Relaxed structures: amorphous SiO2/HfO2 with an oxide layer of 50% Ho and 50% Sc

Each slab has the added oxide between SiO2 below and HfO2 above. Learned potentials melted, quenched and relaxed it. DFT then relaxed only its middle, for up to 12 steps.

A slab (Hf24Ho4O108Sc4Si24), relaxed in r2SCAN:
164
Lattice="10.5 0 0 0 10.5 0 0 0 29" pbc="T T F"
O 7.79 6.24 5.324
O 10.41 6.859 5.314
O 4.939 6.402 5.376
O 6.233 4.165 5.549
O 9.533 4.225 5.654
O 2.525 7.428 5.699
O 0.733 9.463 5.685
O 2.498 0.951 5.864
O 7.831 2.153 5.946
Si 6.339 5.727 5.879
Si 9.263 5.832 5.907
O 10.414 1.648 5.971
Si 0.988 7.881 6.034
O 5.089 1.95 6.108
Si 1.001 0.464 6.312
Si 6.422 2.822 6.417
Si 9.294 2.764 6.38
Si 3.802 6.824 6.491
Si 3.625 1.691 6.776
O 2.949 3.075 7.262
O 3.467 5.588 7.524
O 6.349 5.993 7.486
O 9.305 6.053 7.531
O 4.55 7.909 7.456
O 0.857 7.606 7.637
O 0.977 0.293 7.918
O 1.061 4.887 7.874
O 3.947 0.714 8.009
O 9.174 3.035 8.004
O 6.599 3.22 8.004
O 7.126 8.416 7.961
Si 2.572 4.368 8.136
Si 5.906 7.375 8.191
Si 0.24 6.236 8.267
O 9.079 9.995 8.649
O 6.504 0.295 8.754
Si 7.905 3.385 8.981
Si 7.565 9.588 8.98
Si 4.945 0.558 9.247
Si 0.136 10.338 9.207
O 8.005 4.91 9.387
O 3.001 4.032 9.654
O 5.611 7.018 9.739
O 1.251 9.3 9.82
O 10.188 6.283 9.867
O 4.28 9.712 9.896
O 4.874 1.999 10.074
O 7.948 2.526 10.343
O 0.015 1.01 10.365
Si 2.757 9.413 10.531
Si 4.193 3.406 10.593
Si 8.834 5.616 10.56
O 7.644 9.2 10.579
O 5.268 4.61 10.843
Si 5.917 6.153 11.073
O 2.643 0.354 11.276
O 7.561 6.274 11.34
O 2.834 8.104 11.401
O 9.309 4.443 11.643
Si 8.284 3.092 11.836
O 3.333 2.899 11.915
Si 10.34 0.939 11.981
Si 7.983 9.567 12.165
O 9.612 10.039 12.305
Si 2.839 1.419 12.429
O 5.243 6.767 12.407
O 9.423 2.162 12.548
O 7.099 0.36 12.561
O 6.972 3.205 12.713
O 1.206 1.538 12.817
Ho 3.166 7.161 13.245
O 7.746 8.332 13.158
O 3.921 0.978 13.54
Ho 0.662 3.798 13.525
Sc 6.054 1.667 13.556
O 2.272 5.279 13.707
Sc 6.288 7.463 14.148
O 4.854 3.323 14.82
O 2.671 8.698 14.847
O 5.558 9.511 14.812
O 9.692 4.012 14.944
O 4.402 6.457 14.929
O 1.977 3.108 15.094
Sc 3.728 10.341 15.249
O 7.185 1.931 15.281
Hf 3.507 4.74 15.376
O 9.909 0.998 15.864
Hf 8.887 2.69 16.078
O 6.744 7.167 16.143
Hf 5.75 2.758 16.529
O 2.459 0.855 16.576
Si 2.113 2.428 16.555
O 2.054 5.914 16.617
O 5.139 0.749 16.725
Hf 2.428 7.862 16.664
Ho 6.362 9.247 16.861
O 5.135 4.668 17.049
O 3.437 3.217 17.131
O 7.509 3.863 17.163
O 0.842 8.938 17.284
O 4.114 8.862 17.378
O 0.924 3.072 17.526
Hf 9.82 0.166 17.605
O 8.414 9.208 17.63
Hf 6.511 5.975 17.745
O 8.9 1.892 18.178
Hf 4.271 0.687 18.611
O 5.51 2.338 18.624
Ho 0.958 5.604 18.583
O 8.328 6.009 18.573
O 0.858 0.608 18.846
O 4.628 6.153 18.824
O 2.41 7.431 18.836
O 6.446 7.798 18.77
Hf 4.363 4.017 19.03
Sc 8.118 3.618 19.166
O 10.361 7.272 19.336
Hf 8.482 7.953 19.277
Hf 4.413 8.069 19.311
Hf 1.099 8.96 19.324
O 3.044 2.085 19.464
Hf 1.108 2.472 19.462
O 5.618 10.003 19.451
O 10.039 4.121 19.678
O 2.482 4.54 19.722
O 6.324 4.534 19.732
O 9.663 9.65 19.808
O 2.97 9.756 19.778
O 1.028 3.247 21.399
O 4.526 3.246 21.399
O 8.027 3.246 21.401
O 1.025 8.496 21.401
O 4.528 8.496 21.403
O 8.027 8.496 21.403
O 1.028 0.522 21.595
O 4.53 0.521 21.595
O 8.027 0.52 21.6
O 1.031 5.772 21.593
O 4.527 5.771 21.596
O 8.028 5.77 21.599
Hf 2.778 4.657 21.884
Hf 6.277 4.658 21.884
Hf 9.779 4.658 21.884
Hf 2.778 9.908 21.884
Hf 6.278 9.907 21.889
Hf 9.778 9.907 21.887
Hf 1.029 1.994 22.982
Hf 4.529 1.992 22.983
Hf 8.028 1.993 22.984
Hf 1.03 7.242 22.983
Hf 4.527 7.242 22.985
Hf 8.029 7.242 22.985
O 2.779 0.845 23.409
O 6.277 0.845 23.414
O 9.779 0.845 23.41
O 2.778 3.285 23.356
O 6.274 3.284 23.355
O 9.779 3.284 23.354
O 2.779 6.095 23.412
O 6.276 6.096 23.409
O 9.781 6.092 23.408
O 2.774 8.536 23.354
O 6.277 8.535 23.36
O 9.778 8.532 23.357

A slab (Hf24Ho4O108Sc4Si24), relaxed in r2SCAN:
164
Lattice="10.5 0 0 0 10.5 0 0 0 29" pbc="T T F"
O 7.074 5.351 5.316
O 8.519 3.264 5.387
O 4.987 6.878 5.476
O 9.658 9.838 5.507
O 0.181 1.954 5.655
O 0.359 4.674 5.667
O 2.232 6.563 5.745
O 10.15 7.222 5.678
O 5.812 2.971 5.754
O 3.707 4.437 5.79
O 7.643 7.976 5.756
Si 7.146 3.866 5.984
Si 6.57 6.749 5.966
Si 9.993 3.36 6.078
Si 3.713 6.039 6.138
Si 0.732 6.16 6.247
Si 9.18 8.419 6.183
Si 0.029 0.477 6.307
O 3.584 1.677 6.399
Si 4.358 3.107 6.487
O 1.559 10.446 6.515
Si 2.772 0.63 7.357
O 7.267 3.893 7.609
O 6.54 6.491 7.554
O 9.819 3.483 7.689
O 3.912 6.239 7.742
O 9.779 0.637 7.751
O 9.44 8.628 7.802
O 0.684 6.24 7.877
O 3.672 9.899 7.959
O 4.418 3.445 8.058
O 2.139 1.494 8.585
Si 8.556 4.02 8.564
Si 5.299 6.483 8.566
Si 9.726 9.904 8.827
O 8.817 5.601 8.887
O 5.281 8.033 9.096
Si 10.291 6.115 9.21
Si 4.415 9.381 9.33
O 0.755 9.533 9.427
Si 4.511 4.037 9.563
O 5.599 5.259 9.595
O 5.204 0.195 9.899
O 8.495 3.151 9.905
O 3.222 4.936 10.022
O 9.971 7.417 10.09
O 8.722 9.992 10.055
Si 1.727 1.667 10.162
O 0.572 5.152 10.249
O 0.108 1.518 10.433
O 4.794 2.789 10.562
Si 0.514 8.479 10.639
O 3.466 8.908 10.555
O 2.908 0.878 10.949
Si 1.936 4.637 10.926
Si 4.531 1.221 11.007
O 1.895 3.053 10.958
Si 9.336 2.397 11.066
O 1.604 7.578 11.428
O 8.353 1.28 11.688
Si 8.818 10.201 11.748
O 10.339 9.376 11.809
Si 2.966 8.296 11.963
O 7.873 6.376 12.133
O 7.605 9.187 12.178
O 9.662 3.438 12.26
O 5.068 0.858 12.468
O 2.097 5.162 12.457
O 4.174 7.504 12.688
Sc 9.17 5.186 12.999
Si 7.792 7.753 12.964
O 2.51 9.389 13.085
O 9.219 10.421 13.509
Ho 5.011 9.506 13.55
O 9.257 7.732 13.766
Sc 0.449 9.43 13.812
Si 1.864 4.755 14.026
O 6.558 7.835 14.004
O 1.69 3.127 14.166
O 0.427 5.468 14.454
Ho 4.989 6.472 14.569
O 8.226 5.389 14.808
O 3.156 5.247 14.907
O 7.381 2.758 15
O 4.126 0.368 15.114
O 0.737 0.464 15.239
Ho 8.994 1.201 15.151
Hf 2.443 1.712 15.336
O 4.214 8.257 15.323
Hf 9.61 6.847 15.52
O 7.139 0.063 15.573
O 4.162 2.838 15.608
O 0.52 8.344 15.634
Hf 5.824 1.722 15.663
Sc 7.666 4.233 16.407
O 5.626 5.709 16.726
O 8.435 7.921 16.81
Hf 4.016 9.52 16.793
O 1.815 2.911 16.934
Ho 3.731 4.473 16.98
O 2.405 0.448 17.113
O 9.246 2.899 17.103
O 9.29 0.041 17.194
O 9.344 5.539 17.156
Hf 0.708 9.655 17.189
O 5.468 0.455 17.313
O 1.831 5.558 17.29
O 6.294 2.897 17.361
Hf 7.348 9.604 17.495
O 5.534 8.474 17.615
Hf 0.32 4.169 17.69
O 2.54 8.513 17.734
O 0.195 8.068 18.46
Hf 5.811 6.739 18.58
Sc 9.372 1.504 18.717
O 3.848 2.995 18.706
Hf 1.946 6.894 18.729
Hf 9 6.951 18.715
Hf 2.216 1.728 18.758
Hf 5.464 1.749 18.829
O 3.92 6.013 19.029
O 0.568 0.309 19.081
O 7.411 0.602 19.074
O 0.471 2.867 19.149
O 7.398 5.566 19.116
O 7.48 8.211 19.089
O 3.873 0.458 19.279
O 0.298 5.613 19.27
O 2.156 1.573 20.849
O 5.662 1.57 20.848
O 5.661 6.82 20.846
O 9.162 6.821 20.846
O 9.159 1.573 20.852
O 2.156 6.824 20.85
O 2.16 4.294 21.045
O 5.66 4.293 21.039
O 9.16 4.293 21.047
O 2.159 9.546 21.047
O 5.66 9.542 21.042
O 9.159 9.544 21.042
Hf 0.408 0.16 21.334
Hf 3.91 0.158 21.331
Hf 7.41 0.159 21.332
Hf 0.41 5.409 21.334
Hf 3.91 5.408 21.33
Hf 7.41 5.407 21.328
Hf 2.159 2.821 22.434
Hf 5.659 2.822 22.431
Hf 9.159 2.822 22.438
Hf 2.158 8.072 22.435
Hf 5.66 8.07 22.431
Hf 9.159 8.071 22.432
O 0.409 1.527 22.809
O 3.909 1.525 22.803
O 7.41 1.527 22.808
O 0.407 6.777 22.808
O 3.911 6.774 22.804
O 7.411 6.776 22.801
O 0.41 3.97 22.861
O 3.91 3.967 22.857
O 7.406 3.97 22.859
O 0.406 9.219 22.859
O 3.91 9.216 22.858
O 7.408 9.218 22.859

A slab (Hf24Ho4O108Sc4Si24), relaxed in r2SCAN:
164
Lattice="10.5 0 0 0 10.5 0 0 0 29" pbc="T T F"
O 1.726 0.815 5.471
O 8.563 4.352 5.524
O 8.873 7.211 5.604
O 9.904 9.843 5.592
O 4.494 1.259 5.669
O 7.326 1.817 5.795
O 9.898 2.016 5.829
O 2.766 3.223 5.852
Si 0.227 0.651 6.133
O 5.592 3.574 6.076
O 6.58 5.995 6.133
Si 2.967 1.622 6.163
Si 8.563 2.838 6.21
Si 8.208 5.837 6.18
Si 5.797 2.002 6.337
O 1.761 5.754 6.356
Si 9.53 8.482 6.419
Si 2.728 4.519 6.805
Si 5.654 4.928 6.941
O 0.451 7.987 6.973
O 4.114 5.325 7.067
Si 1.43 6.865 7.508
O 8.553 8.902 7.633
O 0.432 0.506 7.748
O 2.876 1.287 7.757
O 8.455 3.114 7.824
O 8.64 5.703 7.751
O 5.712 1.647 7.908
O 2.737 7.598 8.138
O 2.188 3.916 8.221
O 6.353 4.644 8.388
Si 7.969 4.474 8.598
Si 1.719 0.686 8.732
O 0.811 6.047 8.76
Si 8.082 9.222 9.13
O 6.681 10.021 9.051
Si 6.104 0.994 9.342
Si 1.592 4.802 9.449
O 1.887 9.739 9.35
Si 2.816 8.452 9.526
O 9.303 10.043 9.842
O 1.479 1.693 9.965
O 4.255 9.002 9.951
O 7.194 1.914 10.109
O 7.875 7.933 10.088
O 8.277 4.413 10.158
O 0.439 4.097 10.344
O 2.771 5.248 10.447
O 5.036 0.792 10.553
O 9.794 6.332 10.871
O 2.272 7.747 10.881
O 9.555 2.153 11.03
Si 9.611 4.758 10.998
Si 0.61 1.776 11.321
Si 4.504 9.926 11.305
Si 8.677 7.361 11.389
Si 9.518 9.991 11.446
Si 8.047 1.744 11.453
Si 2.715 6.354 11.65
O 0.419 0.194 11.873
O 8.192 0.225 12.046
O 9.636 8.524 12.043
O 3.311 0.069 12.235
O 5.418 8.899 12.198
O 4.216 6.479 12.28
O 1.238 2.571 12.521
O 7.739 6.793 12.511
O 9.436 4.41 12.573
O 7.577 2.598 12.725
O 1.573 6.245 12.75
O 3.152 3.932 13.069
Si 4.821 7.739 13.227
Sc 3.092 1.93 13.349
Ho 1.788 9.351 13.519
Si 8.502 3.549 13.677
Ho 1.079 4.55 13.844
O 3.574 8.366 13.981
O 5.722 6.834 14.247
Ho 4.548 4.689 14.336
Sc 7.742 6.371 14.404
O 9.763 2.913 14.491
O 7.407 4.412 14.469
O 1.716 0.885 14.576
O 6.007 10.256 14.616
O 4.536 2.504 14.665
O 9.915 6.146 14.726
O 9.828 9.721 14.687
Sc 7.698 9.805 15.207
Hf 10.294 1.061 15.279
O 2.656 4.923 15.493
O 1.525 8.466 15.47
O 8.091 1.213 15.672
Sc 5.683 1.314 15.707
Hf 10.297 7.698 15.834
O 8.164 7.865 15.793
O 4.445 0.38 17.094
O 10.121 0.757 17.189
O 0.971 6.514 17.2
O 6.367 2.515 17.283
Ho 2.695 8.213 17.332
O 1.338 2.9 17.372
Hf 2.299 4.742 17.41
O 6.18 6.819 17.372
O 7.12 9.969 17.475
O 1.906 10.177 17.707
Hf 8.123 1.511 17.79
O 9.826 8.561 17.841
Hf 2.869 1.441 17.919
O 3.79 3.428 17.921
Hf 7.736 7.912 17.853
O 8.975 3.293 17.985
O 3.466 6.19 18.166
O 8.726 6.41 18.714
O 4.25 8.595 18.81
Hf 0.267 10.156 18.903
Hf 5.438 10.189 18.878
Hf 0.034 2.886 19.022
Hf 5.457 3.014 18.991
Hf 0.087 6.689 19.04
Hf 5.185 6.689 19.035
O 1.04 4.816 19.315
O 9.395 1.14 19.428
O 4.178 1.305 19.407
O 1.463 1.374 19.503
O 6.737 1.353 19.488
O 6.102 4.851 19.48
O 1.281 8.314 19.49
O 6.663 8.348 19.536
O 0.157 3.087 21.15
O 5.407 3.087 21.156
O 0.155 6.588 21.152
O 5.405 6.59 21.157
O 0.155 10.087 21.151
O 5.404 10.088 21.157
O 2.686 3.088 21.35
O 7.934 3.089 21.354
O 2.684 6.588 21.351
O 7.932 6.591 21.355
O 2.683 10.088 21.351
O 7.932 10.089 21.354
Hf 1.572 1.338 21.634
Hf 6.821 1.339 21.642
Hf 1.573 4.836 21.635
Hf 6.822 4.839 21.64
Hf 1.571 8.338 21.635
Hf 6.819 8.339 21.644
Hf 4.158 3.087 22.741
Hf 9.41 3.088 22.738
Hf 4.155 6.586 22.741
Hf 9.408 6.588 22.738
Hf 4.155 10.087 22.741
Hf 9.408 10.088 22.738
O 0.203 1.339 23.106
O 5.452 1.337 23.114
O 0.204 4.836 23.106
O 5.452 4.837 23.111
O 0.203 8.338 23.109
O 5.451 8.338 23.116
O 3.01 1.339 23.164
O 8.263 1.339 23.167
O 3.011 4.838 23.165
O 8.264 4.84 23.166
O 3.01 8.338 23.163
O 8.263 8.34 23.167

A slab (Hf24Ho4O108Sc4Si24), relaxed in r2SCAN:
164
Lattice="10.5 0 0 0 10.5 0 0 0 29" pbc="T T F"
O 9.453 1.031 5.317
O 2.692 1.472 5.33
O 0.976 9.902 5.309
O 9.105 8.671 5.516
O 3.424 9.337 5.503
O 3.265 4.152 5.552
O 4.354 6.725 5.575
O 8.498 3.562 5.699
Si 9.963 10.041 5.829
O 0.69 3.065 5.948
Si 2.359 10.477 5.924
O 5.934 4.643 5.987
O 8.193 6.123 6.043
Si 9.647 2.476 6.112
Si 2.338 2.895 6.08
Si 4.397 5.188 6.19
Si 4.208 8.184 6.322
Si 7.524 4.675 6.427
Si 8.807 7.499 6.649
O 5.645 8.907 6.601
O 10.143 7.243 7.512
O 9.979 10.101 7.451
O 2.252 0.192 7.557
O 2.799 2.696 7.636
O 9.347 2.107 7.675
O 3.351 7.867 7.676
O 7.481 0.161 7.803
O 3.961 5.355 7.759
O 7.769 8.031 7.756
Si 6.704 9.219 7.786
O 7.533 4.379 8.014
Si 9.003 0.622 8.232
Si 2.952 1.328 8.501
Si 3.072 6.487 8.511
O 1.5 6.109 8.644
O 4.458 0.77 8.765
Si 0.333 7.247 8.98
O 6.037 9.291 9.275
Si 7.179 4.084 9.527
O 0.804 8.737 9.496
O 9.677 0.408 9.722
O 1.92 0.961 9.767
O 5.72 3.472 9.894
O 3.728 6.777 9.98
Si 5.074 10.388 9.975
O 9.913 6.501 10.098
Si 0.689 10.314 10.142
O 8.285 3.039 10.159
O 7.393 5.526 10.233
O 3.985 9.399 10.705
O 5.605 1.047 10.973
Si 8.702 6.029 11.038
Si 4.14 7.785 11.18
Si 5.485 2.657 11.317
O 5.656 7.535 11.674
O 0.844 10.191 11.735
Si 8.36 3.132 11.79
O 4.083 3.141 11.96
O 9.046 4.691 11.989
O 8.265 7.254 11.964
O 6.793 3.008 12.238
O 3.114 7.745 12.404
O 1.531 4.267 12.577
Sc 2.931 10.105 12.634
O 9.352 2.257 12.68
Si 6.841 7.322 12.761
O 2.192 1.698 13.04
Si 2.753 3.206 12.977
O 4.71 10.337 13.222
O 6.609 5.892 13.502
Ho 0.31 0.691 13.748
Sc 10.222 4.02 13.742
Ho 2.232 6.197 13.729
O 7.012 8.481 13.841
O 0.74 7.554 14.093
O 2.048 9.94 14.349
O 3.139 3.921 14.405
Sc 6.093 10.21 14.449
O 8.217 4.035 14.66
O 6.185 1.843 14.944
Si 7.219 5.302 14.909
O 8.148 0.001 14.974
O 0.136 2.522 15.016
O 0.548 5.117 15.202
O 8.216 6.431 15.555
O 3.071 7.167 15.618
Hf 1.349 8.602 15.608
Ho 8.394 2.043 15.67
Sc 8.231 8.539 15.707
O 5.887 5.056 15.836
O 0.122 10.386 15.927
Ho 1.923 3.557 16.183
Si 5.438 1.659 16.33
O 5.992 8.162 16.294
O 5.191 0.065 16.439
O 10.057 7.894 16.498
Hf 4.747 6.65 16.64
O 4.221 2.573 16.833
Hf 9.955 5.912 16.808
O 6.617 2.072 17.481
O 1.783 1.823 17.636
O 8.633 4.637 17.604
O 3.692 5.059 17.56
O 7.78 9.177 17.65
O 9.295 1.78 17.665
O 1.085 5.064 17.723
O 1.652 9.172 17.654
Hf 0.386 0.409 17.809
Hf 5.73 9.41 18.002
Hf 5.435 3.857 18.053
O 6.071 5.696 18.276
O 4.344 7.945 18.303
O 9.411 6.827 18.845
O 4.151 0.024 18.954
Hf 8.021 1.57 19.171
Hf 2.449 5.146 19.162
Hf 7.841 5.504 19.19
Hf 2.779 8.886 19.217
Hf 3.003 1.759 19.257
Hf 8.633 8.608 19.335
O 9.509 10.463 19.365
O 4.202 3.399 19.482
O 6.825 0.011 19.612
O 7.07 3.504 19.623
O 1.673 0.16 19.736
O 1.922 7.055 19.708
O 1.641 3.438 19.791
O 7.046 7.367 19.778
O 2.879 1.82 21.361
O 8.13 1.819 21.363
O 2.879 5.314 21.36
O 8.128 5.316 21.364
O 2.877 8.819 21.357
O 8.127 8.817 21.362
O 0.351 1.822 21.558
O 5.601 1.815 21.551
O 0.349 5.318 21.555
O 5.601 5.312 21.556
O 0.349 8.819 21.557
O 5.599 8.813 21.554
Hf 1.465 0.07 21.843
Hf 6.716 0.065 21.844
Hf 1.469 3.57 21.846
Hf 6.719 3.564 21.844
Hf 1.464 7.068 21.841
Hf 6.715 7.064 21.845
Hf 4.133 1.813 22.945
Hf 9.382 1.819 22.948
Hf 4.13 5.311 22.945
Hf 9.381 5.316 22.948
Hf 4.128 8.813 22.942
Hf 9.378 8.817 22.947
O 2.835 0.065 23.317
O 8.085 0.067 23.319
O 2.838 3.568 23.321
O 8.087 3.567 23.321
O 2.834 7.069 23.312
O 8.083 7.07 23.32
O 0.027 0.069 23.369
O 5.277 0.064 23.366
O 0.03 3.57 23.374
O 5.28 3.56 23.37
O 0.026 7.066 23.37
O 5.275 7.062 23.369

A slab (Hf24Ho4O108Sc4Si24), relaxed in r2SCAN:
164
Lattice="10.5 0 0 0 10.5 0 0 0 29" pbc="T T F"
O 9.097 1.572 5.249
O 8.231 4.339 5.337
O 7.171 6.848 5.339
O 8.261 9.441 5.394
O 0.413 10.182 5.638
Si 9.341 0.075 5.9
Si 8.939 3.014 6.04
O 5.529 4.785 6.009
Si 7.1 5.345 6.019
Si 7.196 8.347 6.027
O 5.653 8.899 6.044
O 3.192 10.084 5.99
O 5.599 0.946 6.223
O 2.897 3.779 6.462
O 10.487 3.394 6.551
Si 4.717 10.113 6.61
Si 1.708 10.411 6.622
O 1.726 1.472 7.06
O 7.702 2.66 7.064
Si 1.526 3.075 7.125
Si 4.393 4.19 7.067
Si 6.295 1.896 7.361
O 9.164 0.213 7.517
O 7.541 5.536 7.579
O 7.702 8.119 7.556
O 5.116 2.912 7.763
O 1.435 9.415 7.878
O 4.487 10.1 8.219
O 4.138 5.215 8.3
Si 7.386 6.855 8.523
O 6.744 0.899 8.553
O 1.603 3.578 8.659
Si 8.28 0.438 8.838
O 5.848 6.997 9.021
Si 1.612 9.54 9.535
Si 4.801 5.837 9.595
O 8.427 6.64 9.714
Si 4.502 0.083 9.803
O 8.071 9.63 9.794
O 8.954 1.52 9.852
O 0.534 0.116 10.108
O 1.459 8.034 10.093
Si 1.509 3.859 10.232
O 2.99 10.157 10.153
O 4.729 1.653 10.337
O 5.261 4.385 10.26
O 3.707 6.615 10.448
O 1.315 5.431 10.486
O 5.566 9.699 10.654
Si 10.266 1.369 10.813
O 0.397 2.861 10.83
Si 4.458 3.154 10.946
O 2.885 3.398 10.934
Si 2.139 6.786 10.911
Si 7.102 9.44 11.08
Si 8.072 6.56 11.282
O 6.948 5.49 11.682
O 7.432 7.991 11.695
O 9.375 6.062 12.078
O 7.509 10.401 12.325
O 10.06 1.022 12.402
O 7.373 2.511 12.441
O 2.179 7.02 12.469
O 4.821 3.385 12.578
Hf 6.656 4.171 13.06
Si 7.04 1.149 13.291
O 2.004 1.388 13.333
O 9.944 8.015 13.591
O 5.489 0.995 13.749
Si 9.447 6.456 13.661
Si 0.449 1.354 13.768
Sc 3.635 2.145 14.015
O 7.975 6.181 14.316
Sc 8.789 9.52 14.262
O 0.111 5.688 14.432
Ho 1.6 7.564 14.361
O 8.021 0.944 14.569
O 10.446 2.625 14.646
O 6.816 8.84 14.585
O 0.226 0.023 14.769
O 7.228 3.53 14.9
O 3.033 9.059 15.045
O 2.646 3.339 15.257
Ho 5.064 9.903 15.374
O 3.591 0.985 15.745
Sc 1.088 4.482 15.72
O 2.296 6.139 15.788
O 5.9 5.581 15.872
Hf 7.093 7.373 15.867
O 8.92 8.415 15.951
Sc 1.88 10.295 16.071
Ho 8.895 2.331 16.205
Si 6.339 4.047 16.161
O 5.036 3.155 16.299
O 5.175 7.985 16.583
Ho 3.989 6.017 17.019
Hf 3.282 2.505 17.058
O 10.22 3.866 17.129
O 1.043 8.929 17.321
O 7.339 3.839 17.392
O 8.796 0.55 17.501
O 1.598 1.312 17.486
O 6.075 10.451 17.582
O 2.383 4.288 17.722
Hf 9.551 9.147 17.68
O 7.396 7.631 17.871
Hf 5.013 8.941 18.454
O 3.451 10.102 18.531
O 3.44 7.38 18.613
O 10.055 7.433 18.745
O 4.801 4.642 18.782
Hf 10.155 3.883 19.094
Hf 7.422 0.587 19.185
O 3.481 2.295 19.152
O 8.682 2.6 19.236
Hf 1.524 7.691 19.176
Hf 2.089 0.753 19.391
Hf 6.949 4.111 19.406
O 8.781 5.278 19.445
O 8.6 9.419 19.486
Hf 3.064 4.2 19.608
Hf 8.162 7.24 19.633
O 1.298 5.68 19.845
O 6.26 2.283 19.931
O 1.018 2.564 19.939
O 6.477 6.036 20.016
O 1.088 9.501 19.95
O 6.112 9.484 19.983
O 2.272 0.651 21.571
O 7.524 0.659 21.578
O 7.525 4.149 21.578
O 2.275 4.155 21.572
O 2.274 7.653 21.576
O 7.524 7.653 21.577
O 4.997 0.654 21.767
O 10.245 0.653 21.766
O 4.997 4.152 21.77
O 10.247 4.154 21.769
O 4.998 7.652 21.771
O 10.245 7.654 21.77
Hf 0.861 2.404 22.053
Hf 6.114 2.403 22.063
Hf 0.862 5.904 22.058
Hf 6.111 5.902 22.06
Hf 0.862 9.403 22.057
Hf 6.111 9.405 22.058
Hf 3.525 0.652 23.156
Hf 8.777 0.653 23.161
Hf 3.525 4.151 23.159
Hf 8.777 4.152 23.162
Hf 3.526 7.652 23.16
Hf 8.776 7.653 23.16
O 2.231 2.404 23.526
O 7.482 2.406 23.54
O 2.231 5.903 23.533
O 7.482 5.904 23.533
O 2.231 9.407 23.531
O 7.481 9.407 23.531
O 4.672 2.401 23.585
O 9.925 2.402 23.582
O 4.673 5.901 23.585
O 9.923 5.903 23.584
O 4.672 9.402 23.582
O 9.923 9.403 23.584

A slab (Hf24Ho4O108Sc4Si24), relaxed in r2SCAN:
164
Lattice="10.5 0 0 0 10.5 0 0 0 29" pbc="T T F"
O 8.393 4.509 5.115
O 8.244 7.063 5.104
O 7.973 9.884 5.189
O 0.347 5.81 5.326
O 7.394 2.097 5.457
O 5.726 4.216 5.59
O 3.001 4.612 5.619
Si 9.213 5.822 5.641
O 9.852 1.128 5.793
Si 7.237 3.66 5.893
Si 8.273 8.459 5.946
Si 8.248 0.815 5.965
O 0.649 3.451 6.036
Si 1.443 4.853 6.129
O 4.195 2.248 6.226
Si 4.308 3.884 6.313
O 9.821 8.393 6.383
Si 0.405 1.994 6.673
O 1.873 1.411 6.924
O 1.326 9.439 7.193
Si 3.43 1.327 7.313
O 9.158 5.789 7.268
O 7.431 8.527 7.361
O 3.8 10.243 7.418
O 7.784 0.582 7.519
O 7.485 3.846 7.506
O 1.698 5.361 7.66
Si 0.031 8.687 7.785
O 4.382 4.26 7.917
O 3.086 7.684 7.98
Si 2.68 9.255 8.04
O 10.147 2.132 8.068
Si 8.338 4.94 8.364
Si 7.905 9.722 8.4
Si 1.965 6.646 8.599
O 0.535 7.417 8.656
O 9.495 9.501 8.729
O 3.798 1.893 8.785
Si 4.093 3.386 9.248
O 7.24 5.686 9.296
O 9.357 4.271 9.351
Si 9.753 2.724 9.525
O 2.491 9.517 9.638
O 7.226 10.035 9.837
O 8.52 1.848 10.036
O 5.486 3.627 10.025
O 2.49 6.278 10.101
O 2.833 3.669 10.209
Si 6.223 5.04 10.361
O 5.146 6.203 10.627
O 0.304 2.957 10.699
O 1.967 1.191 10.828
Si 7.877 0.631 10.9
Si 1.821 2.752 11.128
Si 2.558 10.222 11.102
Si 3.621 6.318 11.266
O 6.611 1.505 11.601
O 4.059 0.009 11.654
O 6.977 4.514 11.733
O 8.867 0.031 11.961
O 3.682 7.633 12.167
Si 6.758 2.991 12.336
O 1.67 9.519 12.272
O 3.738 5.165 12.432
O 2.061 3.128 12.652
O 5.293 2.958 13.028
Hf 4.863 0.882 13.19
O 7.898 2.763 13.423
Ho 10.388 10.322 13.481
Ho 5.325 6.35 13.613
O 6.481 8.03 13.833
Sc 2.742 8.434 13.821
Hf 3.47 3.699 13.881
O 9.944 4.309 14.039
O 6.515 0.202 14.131
O 4.315 9.644 14.324
O 0.886 1.388 14.449
O 3.604 1.733 14.485
Si 8.633 3.644 14.595
Si 5.915 9.246 14.659
O 3.725 7.043 14.797
O 1.265 9.222 15.067
Sc 0.672 3.3 15.219
O 2.32 4.459 15.233
O 7.525 4.676 15.196
O 9.123 9.846 15.219
O 5.059 4.843 15.287
O 9.011 2.495 15.712
Sc 2.205 0.614 15.799
Ho 7.619 0.837 16.029
O 6.047 2.596 16.22
Si 6.305 4.2 16.178
O 6.227 9.236 16.225
Ho 3.483 5.903 16.631
Hf 10.228 9.269 16.746
O 1.298 2.082 16.882
O 10.253 4.375 16.861
O 3.87 0.489 17.294
O 1.374 10.1 17.514
O 9.124 0.36 17.644
O 1.741 6.835 17.589
O 3.783 3.898 17.675
O 6.528 4.664 17.72
O 9.489 7.633 17.653
O 4.212 7.682 17.741
O 6.406 0.703 17.969
Hf 4.819 2.165 17.968
Hf 10.309 2.593 18.047
Hf 5.129 9.398 17.987
Hf 0.058 5.844 18.133
O 8.353 2.53 18.833
O 0.91 4.05 18.966
Hf 2.1 0.296 19.248
O 8.812 5.544 19.208
Hf 7.879 0.462 19.323
O 6.672 9.058 19.283
O 3.24 2.067 19.385
Hf 2.758 7.588 19.364
Sc 8.158 7.595 19.366
Hf 2.82 4.057 19.46
O 3.769 5.827 19.549
O 3.763 9.467 19.523
Hf 7.367 4.106 19.561
O 5.799 2.607 19.684
O 9.072 9.439 19.724
O 0.445 1.568 19.758
O 1.1 6.366 19.97
O 1.268 9.165 20.028
O 6.896 6.502 20.796
O 9.249 7.508 21.136
O 8.689 3.534 21.225
O 3.626 3.983 21.383
O 3.643 0.604 21.543
O 6.256 0.602 21.492
O 8.963 0.706 21.521
O 6.154 4.049 21.502
O 3.693 7.454 21.508
Hf 10.051 9.514 21.457
O 0.871 4.076 21.726
Hf 0.202 6.073 21.709
Hf 5.133 2.33 21.879
Hf 5.239 5.864 21.909
Hf 10.301 2.275 21.986
O 0.943 0.417 22.051
Hf 5.04 9.543 22.222
O 0.965 8.021 22.256
Hf 7.814 7.285 22.581
O 5.839 7.812 22.711
Hf 7.725 3.977 22.904
O 9.118 5.71 22.916
Hf 2.419 4.079 23.029
O 8.553 9.185 23.019
Hf 7.593 0.664 23.057
Hf 2.519 0.8 23.19
Hf 2.659 7.426 23.166
O 3.766 2.4 23.419
O 6.487 2.416 23.387
O 3.844 5.692 23.428
O 6.688 5.651 23.406
O 8.962 2.333 23.539
O 1.39 5.835 23.47
O 1.288 2.409 23.591
O 3.22 9.381 23.614
O 5.977 10.22 23.797
